Relaxed structures from a DFT study of these cases:
- tricarbonyl(trimethylenemethane)ruthenium adsorbed on a full inhibitor layer of (dimethylamino)trimethylsilane (bound by SiMe3(NMe2) + H* → SiC3H9* + C2H7N; 3.9 per nm²) on amorphous Ta2O5 with 4.7 OH per nm²
- the reaction Ru(tmm)(CO)3 → Ru(tmm)(CO)2* + CO (Ru(tmm)(CO)3 = tricarbonyl(trimethylenemethane)ruthenium) at a full inhibitor layer of (dimethylamino)trimethylsilane (bound by SiMe3(NMe2) + H* → SiC3H9* + C2H7N; 3.9 per nm²) on amorphous Ta2O5 with 4.7 OH per nm²
- the reaction O-H* + Ru(tmm)(CO)3 → O-Ru(CO)3(tmm·H)* (Ru(tmm)(CO)3 = tricarbonyl(trimethylenemethane)ruthenium) at a full inhibitor layer of (dimethylamino)trimethylsilane (bound by SiMe3(NMe2) + H* → SiC3H9* + C2H7N; 3.9 per nm²) on amorphous Ta2O5 with 4.7 OH per nm²
- tricarbonyl(trimethylenemethane)ruthenium adsorbed on a full inhibitor layer of (dimethylamino)trimethylsilane (bound by SiMe3(NMe2) + H* → SiC3H9* + C2H7N; 3.9 per nm²), less one molecule per cell, on amorphous Ta2O5 with 4.7 OH per nm²
- the reaction O-H* + Ru(tmm)(CO)3 → O-Ru(CO)3(tmm·H)* (Ru(tmm)(CO)3 = tricarbonyl(trimethylenemethane)ruthenium) at a full inhibitor layer of (dimethylamino)trimethylsilane (bound by SiMe3(NMe2) + H* → SiC3H9* + C2H7N; 3.9 per nm²), less one molecule per cell, on amorphous Ta2O5 with 4.7 OH per nm²
- the reaction Ru(tmm)(CO)3 → Ru(tmm)(CO)2* + CO (Ru(tmm)(CO)3 = tricarbonyl(trimethylenemethane)ruthenium) at a full inhibitor layer of (dimethylamino)trimethylsilane (bound by SiMe3(NMe2) + H* → SiC3H9* + C2H7N; 3.9 per nm²), less one molecule per cell, on amorphous Ta2O5 with 4.7 OH per nm²

They can include metastable forms and reference structures, such as a clean host or a free molecule. Learned potentials proposed many of the starting structures, and made any amorphous part.

A slab (C19H50O69RuSi4Ta24), relaxed in r2SCAN+rVV10 with the first 49 atoms held:
167
Lattice="11.1278 0 0 -0.443 11.4116 0 0 0 32.5" pbc="T T F"
H 3.724 9.519 6
H 2.882 7.387 6.176
O 2.842 9.295 6.318
O 2.924 6.495 6.567
H 0.595 9.244 6.573
H 1.854 0.684 7.546
O 0.745 9.534 7.479
H 6.773 5.905 7.679
O 9.882 7.999 7.74
O 7.698 6.181 7.752
O 4.599 10.291 7.785
O 2.536 0.328 8.125
O 4.84 5.154 8.054
Ta 2.679 9.712 8.248
Ta 3.183 6.081 8.387
O 7.596 0.341 8.471
O 9.711 10.951 8.577
H 5.228 4.593 8.747
O 1.61 5.16 8.701
O 10.525 2.332 8.774
O 10.202 5.142 8.752
Ta 9.133 6.652 8.841
O 3.209 7.957 8.753
Ta 5.841 0.005 9.033
O 1.934 2.64 8.963
Ta 10.502 9.309 9.037
O 4.866 1.625 9.154
Ta 9.224 1.087 9.33
Ta 0.371 3.85 9.551
O 7.918 2.576 9.663
O 1.227 9.525 9.707
Ta 3.028 1.444 9.814
O 8.508 8.423 9.819
O 3.427 10.754 9.916
O -0.254 7.551 10.129
O 3.652 5.793 10.381
O 8.093 5.995 10.474
O 5.946 4.169 10.618
O 5.814 10.594 10.649
Ta 7.89 4.029 10.814
O 9.86 3.814 10.904
O 9.649 0.663 11.041
O 5.704 8.032 10.97
O 10.435 9.963 11.014
O 1.763 1.004 11.234
O 3.557 2.826 11.165
O 1.224 3.877 11.188
Ta 7.494 7.897 11.373
O 2.809 8.551 11.393
Ta 4.315 4.609 11.55
Ta 0.803 8.412 11.559
Ta 4.377 9.518 11.608
Ta -0.202 11.392 12.215
O 1.23 6.774 12.449
O 7.688 9.41 12.459
O -0.02 2.015 12.591
O 8.002 3.506 12.585
O 3.826 11.204 12.559
Ta 1.974 2.713 12.714
O 10.17 8.074 12.696
O 0.959 9.955 12.752
O 5.366 5.519 12.862
Ta 10.03 3.574 12.987
O 2.915 4.618 12.966
O 9.958 5.412 13.025
O 7.683 6.812 12.992
O 4.849 8.982 13.346
O 9.649 11.145 13.638
O 1.735 0.87 13.748
O 3.649 2.322 13.676
O 0.783 3.907 13.811
Ta 3.609 0.442 14.14
Ta 1.699 5.821 14.078
Ta 9.613 7.025 14.085
Ta 8.151 10.188 14.159
Ta 6.49 5.912 14.296
O 6.698 11.304 14.315
O 2.992 7.183 14.368
O 9.387 3.19 14.777
O 0.115 6.694 14.939
O 8.608 8.486 14.953
O 2.978 10.078 14.994
Ta 4.059 8.531 15.119
O 6.284 4.212 15.194
O 8.304 5.674 15.153
O 5.607 7.152 15.255
H 0.186 11.335 15.382
O 4.943 0.722 15.601
H -0.078 9.615 15.624
H 1.659 2.229 15.827
O 2.143 5.088 15.796
Ta 7.976 3.752 15.903
O 5.63 9.624 16.114
C -0.039 10.58 16.132
O 8.198 10.871 16.208
Ta 6.631 0.241 16.305
O 7.374 2.024 16.339
H 3.389 2.096 16.254
H 10.61 2.017 16.531
C 2.399 2.375 16.615
H 6.124 9.006 16.67
H 0.806 10.554 16.819
O 3.54 8.055 16.914
H 7.906 7.288 16.953
Si 2.442 4.172 17.115
Si 9.599 11.107 17.089
H 0.354 8.543 17.32
C 10.285 1.505 17.438
H 2.14 1.719 17.445
H 4.909 4.065 17.368
H 4.304 5.728 17.377
H 6.274 6.872 17.499
H 2.598 10.797 17.52
O 8.273 4.384 17.662
C 4.116 4.716 17.744
H 0.866 6.913 17.684
H 9.385 1.991 17.797
C 7.3 7.054 17.828
H 0.128 4.322 18.009
C 0.905 7.944 18.037
O 6.527 0.101 18.167
H 11.06 1.645 18.195
Si 2.674 8.454 18.242
C 1.133 4.387 18.434
H 7.3 7.929 18.47
C 2.861 10.3 18.456
H 9.28 9.134 18.574
H 3.903 10.567 18.64
C 9.409 10.21 18.709
H 4.16 4.739 18.832
Si 7.96 5.598 18.764
H 1.205 5.323 18.985
H 10.27 6.425 19.007
H 0.397 8.008 19.002
H 1.231 3.573 19.158
H 8.523 10.616 19.197
O 3.727 2.223 19.287
H 5.708 9.228 19.292
H 2.237 10.719 19.251
H 10.276 10.375 19.355
C 4.773 1.807 19.451
H 4.4 7.295 19.613
H 6.079 4.225 19.667
C 9.506 6.046 19.68
C 3.337 7.507 19.723
C 7.923 2.106 19.837
H 2.827 6.547 19.817
H 7.359 9.107 19.938
O 8.871 2.712 20.015
C 6.713 5.026 20.042
Ru 6.37 0.988 20.132
H 9.922 5.196 20.223
C 6.309 9.181 20.199
H 6.049 5.851 20.313
H 9.272 6.834 20.403
H 3.189 8.049 20.662
H 6.025 8.28 20.748
H 3.954 10.304 20.776
H 7.209 4.687 20.953
C 6.072 10.351 21.086
C 4.755 10.829 21.277
H 8.167 10.755 21.279
C 7.175 11.082 21.564
C 6.109 1.96 21.686
H 4.477 11.306 22.209
H 7.564 0.217 22.497
O 5.932 2.575 22.636

A slab (C19H50O69RuSi4Ta24), relaxed in r2SCAN+rVV10 with the first 49 atoms held:
167
Lattice="11.1278 0 0 -0.443 11.4116 0 0 0 32.5" pbc="T T F"
H 3.724 9.519 6
H 2.882 7.387 6.176
O 2.842 9.295 6.318
O 2.924 6.495 6.567
H 0.595 9.244 6.573
H 1.854 0.684 7.546
O 0.745 9.534 7.479
H 6.773 5.905 7.679
O 9.882 7.999 7.74
O 7.698 6.181 7.752
O 4.599 10.291 7.785
O 2.536 0.328 8.125
O 4.84 5.154 8.054
Ta 2.679 9.712 8.248
Ta 3.183 6.081 8.387
O 7.596 0.341 8.471
O 9.711 10.951 8.577
H 5.228 4.593 8.747
O 1.61 5.16 8.701
O 10.525 2.332 8.774
O 10.202 5.142 8.752
Ta 9.133 6.652 8.841
O 3.209 7.957 8.753
Ta 5.841 0.005 9.033
O 1.934 2.64 8.963
Ta 10.502 9.309 9.037
O 4.866 1.625 9.154
Ta 9.224 1.087 9.33
Ta 0.371 3.85 9.551
O 7.918 2.576 9.663
O 1.227 9.525 9.707
Ta 3.028 1.444 9.814
O 8.508 8.423 9.819
O 3.427 10.754 9.916
O -0.254 7.551 10.129
O 3.652 5.793 10.381
O 8.093 5.995 10.474
O 5.946 4.169 10.618
O 5.814 10.594 10.649
Ta 7.89 4.029 10.814
O 9.86 3.814 10.904
O 9.649 0.663 11.041
O 5.704 8.032 10.97
O 10.435 9.963 11.014
O 1.763 1.004 11.234
O 3.557 2.826 11.165
O 1.224 3.877 11.188
Ta 7.494 7.897 11.373
O 2.809 8.551 11.393
Ta 4.319 4.61 11.557
Ta 0.804 8.417 11.56
Ta 4.38 9.509 11.614
Ta -0.201 11.398 12.207
O 7.689 9.421 12.44
O 1.235 6.786 12.463
O 3.821 11.194 12.546
O -0.017 2.02 12.581
O 8.007 3.498 12.578
Ta 1.975 2.719 12.715
O 10.169 8.088 12.701
O 0.966 9.966 12.746
O 5.363 5.495 12.904
Ta 10.043 3.589 12.961
O 2.909 4.622 12.966
O 9.937 5.427 13.003
O 7.658 6.816 13.003
O 4.833 8.961 13.355
O 3.659 2.317 13.647
O 9.654 11.158 13.632
O 1.728 0.888 13.763
O 0.778 3.919 13.81
Ta 3.604 0.438 14.122
Ta 1.7 5.825 14.09
Ta 9.594 7.028 14.075
Ta 8.153 10.199 14.135
Ta 6.48 5.917 14.342
O 6.728 11.344 14.276
O 2.994 7.187 14.4
O 9.393 3.19 14.743
O 0.097 6.674 14.928
O 8.567 8.485 14.934
O 2.983 10.085 14.997
O 8.311 5.681 15.166
Ta 4.056 8.537 15.153
O 6.308 4.232 15.262
O 5.609 7.147 15.34
H 0.288 11.156 15.322
O 4.964 0.725 15.532
H -0.287 9.505 15.456
O 2.164 5.092 15.802
Ta 8.039 3.755 15.908
H 1.9 2.155 15.965
C -0.087 10.413 16.02
H 3.669 2.347 16.107
O 5.655 9.634 16.066
H 10.711 1.99 16.201
O 8.188 10.872 16.21
Ta 6.637 0.271 16.264
O 7.416 2.033 16.333
H 6.272 9.005 16.461
C 2.72 2.442 16.627
H 0.714 10.183 16.712
H 0.323 8.149 16.916
O 3.477 8.128 16.956
Si 9.647 11.143 16.989
Si 2.548 4.221 17.131
C 10.507 1.529 17.168
H 8.973 7.194 17.315
H 4.998 4.298 17.402
H 2.248 10.823 17.419
H 2.725 1.765 17.482
H 4.303 5.921 17.478
H 7.211 7.128 17.46
O 8.548 4.288 17.649
H 9.765 2.124 17.694
H 0.302 1.579 17.754
C 4.163 4.884 17.794
H 0.802 6.735 17.809
C 0.754 7.823 17.855
H 0.216 4.306 17.988
C 8.149 7.038 18.014
O 6.419 0.161 18.103
Si 2.458 8.486 18.19
C 1.213 4.301 18.434
C 2.545 10.356 18.357
H 3.576 10.679 18.512
H 0.077 8.102 18.667
H 5.136 9.15 18.682
C 9.545 10.471 18.721
H 8.195 7.827 18.759
H 6.884 9.336 18.795
H 9.35 9.402 18.761
H 4.197 4.854 18.882
Si 8.345 5.409 18.865
H 1.282 3.41 19.065
H 1.299 5.164 19.09
H 10.482 10.671 19.248
H 1.922 10.769 19.156
H 8.748 10.999 19.243
C 5.988 9.072 19.35
H 6.239 4.184 19.38
O 3.872 2.433 19.635
H 10.608 6.106 19.636
C 4.836 1.832 19.705
H 2.827 6.551 19.67
H 6.08 8.032 19.673
C 2.931 7.63 19.794
C 7.905 1.813 19.867
O 8.887 2.39 19.905
C 6.862 4.91 19.899
Ru 6.345 0.728 20.149
C 9.772 5.549 20.051
H 6.222 5.767 20.126
H 3.933 7.819 20.172
H 10.141 4.59 20.413
H 3.728 10.151 20.47
H 2.219 7.932 20.57
C 5.866 9.927 20.566
H 7.183 4.478 20.849
H 7.996 10.094 20.78
H 9.393 6.109 20.915
C 4.624 10.438 20.995
C 7.041 10.415 21.172
C 6.259 1.39 21.884
H 4.488 10.701 22.037
H 7.037 10.685 22.221
O 6.206 1.828 22.941

A slab (C12H44O66Si4Ta24), relaxed in r2SCAN+rVV10 with the first 49 atoms held:
150
Lattice="11.1278 0 0 -0.443 11.4116 0 0 0 27.5" pbc="T T F"
H 3.724 9.519 6
H 2.882 7.387 6.176
O 2.842 9.295 6.318
O 2.924 6.495 6.567
H 0.595 9.244 6.573
H 1.854 0.684 7.546
O 0.745 9.534 7.479
H 6.773 5.905 7.679
O 9.882 7.999 7.74
O 7.698 6.181 7.752
O 4.599 10.291 7.785
O 2.536 0.328 8.125
O 4.84 5.154 8.054
Ta 2.679 9.712 8.248
Ta 3.183 6.081 8.387
O 7.596 0.341 8.471
O 9.711 10.951 8.577
H 5.228 4.593 8.747
O 1.61 5.16 8.701
O 10.525 2.332 8.774
O 10.202 5.142 8.752
Ta 9.133 6.652 8.841
O 3.209 7.957 8.753
Ta 5.841 0.005 9.033
O 1.934 2.64 8.963
Ta 10.502 9.309 9.037
O 4.866 1.625 9.154
Ta 9.224 1.087 9.33
Ta 0.371 3.85 9.551
O 7.918 2.576 9.663
O 1.227 9.525 9.707
Ta 3.028 1.444 9.814
O 8.508 8.423 9.819
O 3.427 10.754 9.916
O -0.254 7.551 10.129
O 3.652 5.793 10.381
O 8.093 5.995 10.474
O 5.946 4.169 10.618
O 5.814 10.594 10.649
Ta 7.89 4.029 10.814
O 9.86 3.814 10.904
O 9.649 0.663 11.041
O 5.704 8.032 10.97
O 10.435 9.963 11.014
O 1.763 1.004 11.234
O 3.557 2.826 11.165
O 1.224 3.877 11.188
Ta 7.494 7.897 11.373
O 2.809 8.551 11.393
Ta 4.318 4.608 11.551
Ta 0.811 8.415 11.56
Ta 4.374 9.514 11.611
Ta -0.195 11.402 12.199
O 7.717 9.411 12.448
O 1.253 6.787 12.465
O 3.775 11.215 12.507
O -0.052 2.026 12.564
O 8.002 3.503 12.59
Ta 1.941 2.73 12.713
O 10.212 8.1 12.735
O 1.001 9.982 12.72
O 2.907 4.63 12.948
O 5.36 5.509 12.895
Ta 10.028 3.589 12.983
O 9.931 5.436 12.99
O 7.673 6.831 13.008
O 4.801 9.005 13.361
O 3.576 2.321 13.68
O 9.72 11.1 13.672
O 1.646 0.883 13.757
O 0.761 3.93 13.801
Ta 3.507 0.413 14.074
Ta 1.736 5.82 14.089
Ta 9.638 7.013 14.087
Ta 8.21 10.168 14.146
O 6.751 11.353 14.156
Ta 6.465 5.953 14.33
O 2.959 7.228 14.467
O 9.43 3.216 14.79
O 0.121 6.621 14.96
O 8.622 8.477 14.958
O 2.943 10.12 15.021
O 8.311 5.711 15.163
Ta 4.039 8.58 15.183
O 6.288 4.294 15.287
O 5.584 7.19 15.302
O 4.918 0.799 15.41
O 2.287 4.999 15.72
H 0.121 11.071 15.693
Ta 8.034 3.821 15.9
Ta 6.63 0.363 15.995
O 5.673 9.697 15.961
H 1.547 2.036 16.119
H -0.163 9.367 16.052
O 8.159 10.865 16.126
O 7.395 2.065 16.243
H 3.3 2.06 16.475
H 6.234 9.115 16.488
C -0.156 10.371 16.483
C 2.31 2.344 16.839
O 3.581 8.29 17.027
Si 2.237 4.18 17.137
H 10.228 1.849 17.173
H 0.636 10.396 17.232
Si 9.37 10.85 17.29
H 7.558 7.07 17.481
H 2.766 11.064 17.508
O 8.468 4.299 17.648
H 4.624 4.371 17.622
H 10.974 3.889 17.657
H 0.293 5.586 17.749
H 2.128 1.804 17.772
H 5.995 6.328 17.829
O 6.438 0.117 17.902
C 9.958 1.16 17.977
C 0.628 4.575 17.983
H 0.75 7.98 17.986
C 3.719 4.727 18.121
H 3.764 5.818 18.144
C 6.956 6.603 18.266
H 8.946 8.613 18.265
H 5.629 10.746 18.318
H 9.028 1.506 18.431
Si 3.035 8.795 18.498
C 2.842 10.658 18.518
C 8.928 9.64 18.634
H 10.752 1.209 18.727
C 1.411 7.953 18.855
Si 7.883 5.151 18.969
H 6.774 7.351 19.04
H 3.674 11.168 19.009
H 3.721 4.352 19.147
H 0.707 4.483 19.069
H 1.568 6.907 19.123
H 7.941 9.845 19.053
H 1.935 10.942 19.06
H 6.142 3.414 19.269
H 9.655 9.708 19.448
H 9.942 6.443 19.503
H 0.898 8.438 19.69
H 5.212 8.842 19.728
C 4.248 8.339 19.846
C 6.823 3.959 19.926
H 4.436 7.265 19.9
C 9.287 5.746 20.028
H 7.448 3.224 20.438
H 9.896 4.918 20.394
H 6.222 4.474 20.679
H 3.837 8.658 20.809
H 8.872 6.267 20.896

A slab (C19H50O69RuSi4Ta24), relaxed in r2SCAN+rVV10 with the first 49 atoms held:
167
Lattice="11.1278 0 0 -0.443 11.4116 0 0 0 32.5" pbc="T T F"
H 3.724 9.519 6
H 2.882 7.387 6.176
O 2.842 9.295 6.318
O 2.924 6.495 6.567
H 0.595 9.244 6.573
H 1.854 0.684 7.546
O 0.745 9.534 7.479
H 6.773 5.905 7.679
O 9.882 7.999 7.74
O 7.698 6.181 7.752
O 4.599 10.291 7.785
O 2.536 0.328 8.125
O 4.84 5.154 8.054
Ta 2.679 9.712 8.248
Ta 3.183 6.081 8.387
O 7.596 0.341 8.471
O 9.711 10.951 8.577
H 5.228 4.593 8.747
O 1.61 5.16 8.701
O 10.525 2.332 8.774
O 10.202 5.142 8.752
Ta 9.133 6.652 8.841
O 3.209 7.957 8.753
Ta 5.841 0.005 9.033
O 1.934 2.64 8.963
Ta 10.502 9.309 9.037
O 4.866 1.625 9.154
Ta 9.224 1.087 9.33
Ta 0.371 3.85 9.551
O 7.918 2.576 9.663
O 1.227 9.525 9.707
Ta 3.028 1.444 9.814
O 8.508 8.423 9.819
O 3.427 10.754 9.916
O -0.254 7.551 10.129
O 3.652 5.793 10.381
O 8.093 5.995 10.474
O 5.946 4.169 10.618
O 5.814 10.594 10.649
Ta 7.89 4.029 10.814
O 9.86 3.814 10.904
O 9.649 0.663 11.041
O 5.704 8.032 10.97
O 10.435 9.963 11.014
O 1.763 1.004 11.234
O 3.557 2.826 11.165
O 1.224 3.877 11.188
Ta 7.494 7.897 11.373
O 2.809 8.551 11.393
Ta 4.316 4.6 11.545
Ta 0.81 8.415 11.555
Ta 4.373 9.527 11.608
Ta -0.179 11.403 12.192
O 1.228 6.778 12.435
O 7.707 9.427 12.43
O 3.796 11.253 12.502
O -0.052 2.028 12.601
O 7.991 3.476 12.581
Ta 1.936 2.753 12.729
O 10.188 8.096 12.725
O 0.99 9.977 12.728
O 2.894 4.651 12.935
O 5.363 5.47 12.901
Ta 9.993 3.572 13.025
O 9.902 5.418 12.983
O 7.654 6.819 13
O 4.832 9.047 13.349
O 3.606 2.377 13.682
O 9.741 11.102 13.673
O 1.704 0.899 13.761
O 0.759 3.942 13.826
Ta 3.579 0.479 14.081
Ta 1.744 5.848 14.073
Ta 9.623 6.994 14.071
Ta 8.231 10.16 14.122
O 6.81 11.402 14.192
Ta 6.462 5.937 14.328
O 2.926 7.313 14.379
O 9.358 3.27 14.822
O 0.109 6.602 14.938
O 8.577 8.455 14.913
O 2.98 10.174 14.995
O 8.288 5.715 15.182
O 5.554 7.19 15.249
Ta 4.029 8.602 15.157
O 6.283 4.257 15.287
H 0.097 10.077 15.312
O 5.018 0.816 15.438
O 2.376 5.127 15.716
Ta 6.711 0.341 16.031
Ta 7.975 3.849 16.006
O 5.686 9.703 15.989
O 8.214 10.792 16.125
H 2.059 2.04 16.183
H 10.768 1.558 16.32
H 10.74 8.716 16.346
C -0.181 9.786 16.326
O 7.475 2.035 16.381
H 6.288 9.076 16.415
H 3.744 2.554 16.463
H 10.965 3.853 16.651
C 2.734 2.558 16.872
H 0.702 9.938 16.945
O 3.533 8.293 16.972
Si 2.171 4.308 17.129
H 7.816 7.591 17.117
Si 9.584 10.774 17.11
H 2.311 10.965 17.186
C 10.544 1.131 17.301
C 0.344 4.376 17.466
H -0.002 5.41 17.46
H 6.216 6.95 17.557
O 8.224 4.535 17.732
H 9.763 1.735 17.767
H 2.748 2.003 17.812
H 0.317 1.213 17.916
C 7.202 7.222 17.942
O 6.098 11.385 18.008
H 4.145 5.414 18.09
H 0.989 7.576 18.06
O 5.516 3.323 18.235
H 5.774 10.501 18.21
C 2.759 10.768 18.158
H 3.684 11.344 18.198
H 0.047 3.911 18.408
Si 3.02 8.94 18.409
C 3.159 5.14 18.468
H 7.063 8.027 18.669
H 9.242 8.894 18.672
C 9.157 9.978 18.735
Si 7.963 5.777 18.84
H 2.659 6.044 18.804
C 1.393 8.15 18.897
H 2.095 11.162 18.93
C 5.841 2.509 18.985
H 10.293 6.674 18.958
H 8.141 10.237 19.03
H 0.658 8.911 19.162
H 3.294 4.482 19.33
H 9.832 10.318 19.525
C 9.573 6.232 19.643
H 5.222 9.16 19.636
C 4.288 8.6 19.738
H 1.49 7.481 19.753
H 4.535 7.536 19.772
H 9.267 0.94 19.881
H 5.756 5.219 19.86
Ru 6.389 1.065 20.049
H 10.047 5.365 20.11
C 6.792 5.279 20.19
C 8.566 1.576 20.405
H 8.784 2.637 20.386
H 9.375 6.965 20.431
C 4.68 0.552 20.613
H 7.059 4.318 20.627
H 3.871 8.88 20.709
H 6.854 6.036 20.978
H 7.696 10.367 20.997
O 3.688 0.331 21.162
C 7.848 1.043 21.517
C 7.029 11.081 21.462
C 6.792 1.9 21.992
H 6.958 2.97 22.012
H 6.4 10.691 22.254
H 6.143 1.527 22.777
O 2.877 0.271 26.197
C 1.926 0.27 26.799

A slab (C18H50O68RuSi4Ta24), relaxed in r2SCAN+rVV10 with the first 49 atoms held:
165
Lattice="11.1278 0 0 -0.443 11.4116 0 0 0 32.5" pbc="T T F"
H 3.724 9.519 6
H 2.882 7.387 6.176
O 2.842 9.295 6.318
O 2.924 6.495 6.567
H 0.595 9.244 6.573
H 1.854 0.684 7.546
O 0.745 9.534 7.479
H 6.773 5.905 7.679
O 9.882 7.999 7.74
O 7.698 6.181 7.752
O 4.599 10.291 7.785
O 2.536 0.328 8.125
O 4.84 5.154 8.054
Ta 2.679 9.712 8.248
Ta 3.183 6.081 8.387
O 7.596 0.341 8.471
O 9.711 10.951 8.577
H 5.228 4.593 8.747
O 1.61 5.16 8.701
O 10.525 2.332 8.774
O 10.202 5.142 8.752
Ta 9.133 6.652 8.841
O 3.209 7.957 8.753
Ta 5.841 0.005 9.033
O 1.934 2.64 8.963
Ta 10.502 9.309 9.037
O 4.866 1.625 9.154
Ta 9.224 1.087 9.33
Ta 0.371 3.85 9.551
O 7.918 2.576 9.663
O 1.227 9.525 9.707
Ta 3.028 1.444 9.814
O 8.508 8.423 9.819
O 3.427 10.754 9.916
O -0.254 7.551 10.129
O 3.652 5.793 10.381
O 8.093 5.995 10.474
O 5.946 4.169 10.618
O 5.814 10.594 10.649
Ta 7.89 4.029 10.814
O 9.86 3.814 10.904
O 9.649 0.663 11.041
O 5.704 8.032 10.97
O 10.435 9.963 11.014
O 1.763 1.004 11.234
O 3.557 2.826 11.165
O 1.224 3.877 11.188
Ta 7.494 7.897 11.373
O 2.809 8.551 11.393
Ta 4.316 4.599 11.544
Ta 0.81 8.416 11.555
Ta 4.373 9.527 11.607
Ta -0.18 11.403 12.192
O 1.228 6.779 12.436
O 7.706 9.426 12.432
O 3.796 11.252 12.502
O -0.052 2.028 12.602
O 7.991 3.476 12.581
Ta 1.936 2.753 12.729
O 10.188 8.095 12.726
O 0.99 9.977 12.728
O 2.893 4.649 12.935
O 5.363 5.468 12.902
Ta 9.992 3.572 13.025
O 9.903 5.418 12.984
O 7.654 6.819 13.001
O 4.832 9.047 13.348
O 3.605 2.376 13.681
O 9.74 11.101 13.672
O 1.703 0.898 13.761
O 0.759 3.942 13.826
Ta 3.577 0.477 14.081
Ta 1.742 5.847 14.073
Ta 9.623 6.994 14.073
Ta 8.231 10.16 14.124
O 6.81 11.404 14.191
Ta 6.463 5.934 14.327
O 2.926 7.313 14.38
O 9.359 3.268 14.823
O 0.109 6.604 14.939
O 8.58 8.456 14.917
O 2.981 10.173 14.994
O 8.29 5.715 15.182
O 5.555 7.189 15.247
Ta 4.031 8.601 15.156
O 6.284 4.258 15.291
H 0.108 10.132 15.323
O 5.017 0.816 15.437
O 2.378 5.124 15.713
Ta 6.71 0.343 16.029
Ta 7.977 3.85 16.009
O 5.691 9.704 15.984
O 8.214 10.795 16.125
H 2.054 2.04 16.19
H 10.753 1.567 16.337
H 10.762 8.742 16.319
C -0.173 9.814 16.327
O 7.475 2.035 16.382
H 6.29 9.077 16.414
H 3.742 2.553 16.456
H 10.969 3.865 16.653
C 2.735 2.558 16.874
O 3.542 8.295 16.974
H 0.702 9.963 16.957
Si 2.175 4.31 17.128
H 7.803 7.592 17.108
Si 9.58 10.781 17.114
H 2.324 10.956 17.169
C 10.532 1.139 17.318
C 0.349 4.383 17.47
H 0.008 5.418 17.466
H 6.207 6.94 17.55
O 8.229 4.537 17.734
H 9.751 1.743 17.785
H 2.756 2.003 17.813
H 0.307 1.221 17.929
C 7.191 7.22 17.934
H 0.989 7.593 18.049
O 6.096 11.384 18.007
H 4.165 5.393 18.072
C 2.761 10.772 18.148
O 5.531 3.331 18.241
H 5.771 10.498 18.203
H 3.684 11.35 18.19
H 0.05 3.917 18.41
Si 3.024 8.945 18.408
C 3.174 5.146 18.455
H 7.046 8.025 18.66
H 9.237 8.883 18.653
C 9.152 9.967 18.73
Si 7.966 5.784 18.835
H 2.691 6.067 18.769
H 10.289 6.701 18.934
C 1.398 8.151 18.893
H 2.087 11.172 18.909
C 5.847 2.512 18.989
H 8.135 10.22 19.027
H 0.666 8.911 19.174
H 3.297 4.505 19.332
H 9.827 10.296 19.525
C 9.577 6.256 19.626
H 1.496 7.469 19.738
C 4.288 8.613 19.745
H 5.217 9.183 19.65
H 4.545 7.552 19.783
H 9.258 0.919 19.878
H 5.767 5.23 19.877
Ru 6.384 1.063 20.052
H 10.062 5.397 20.095
C 6.808 5.283 20.195
C 8.564 1.559 20.404
H 8.787 2.619 20.384
H 9.377 6.992 20.411
C 4.671 0.565 20.615
H 7.076 4.316 20.618
H 3.86 8.891 20.712
H 6.884 6.031 20.99
H 7.678 10.354 20.997
O 3.676 0.352 21.16
C 7.845 1.031 21.517
C 7.017 11.071 21.464
C 6.793 1.895 21.993
H 6.967 2.963 22.013
H 6.386 10.686 22.256
H 6.145 1.527 22.78
